Relaxed structures from a DFT study of gaseous Ta(NMe2); name: (dimethylamido)tantalum

They can include metastable forms and fragments. An ion may have rearranged or come apart. Learned potentials proposed many of the starting structures.

The neutral form of Ta(NMe2) (2 C, 6 H, 1 N and 1 Ta atoms, triplet), relaxed in ωB97X-D3(BJ):
10
pbc="F F F"
Ta 1.039 -1.485 -1.725
C 0.975 0.223 0.725
N 0.238 -0.338 -0.394
C -1.163 0.046 -0.412
H 0.55 -0.105 1.682
H 0.957 1.32 0.699
H 2.018 -0.102 0.687
H -1.272 1.136 -0.487
H -1.676 -0.289 0.498
H -1.665 -0.406 -1.272

The cation of Ta(NMe2) (2 C, 6 H, 1 N and 1 Ta atoms, charge +1, quartet), relaxed in ωB97X-D3(BJ):
10
pbc="F F F"
Ta 0.574 -1.41 -1.811
C 1.041 0.259 0.801
N 0.313 -0.31 -0.322
C -1.114 0.013 -0.436
H 0.598 -0.079 1.741
H 1 1.35 0.756
H 2.081 -0.062 0.759
H -1.269 1.085 -0.575
H -1.676 -0.361 0.421
H -1.548 -0.484 -1.335

The anion of Ta(NMe2) (2 C, 6 H, 1 N and 1 Ta atoms, charge -1, quartet), relaxed in ωB97X-D3(BJ):
10
pbc="F F F"
Ta 1.053 -1.524 -1.781
C 0.968 0.222 0.716
N 0.229 -0.331 -0.388
C -1.158 0.053 -0.396
H 0.565 -0.101 1.693
H 0.965 1.326 0.711
H 2.011 -0.11 0.659
H -1.289 1.147 -0.467
H -1.689 -0.281 0.513
H -1.657 -0.401 -1.26
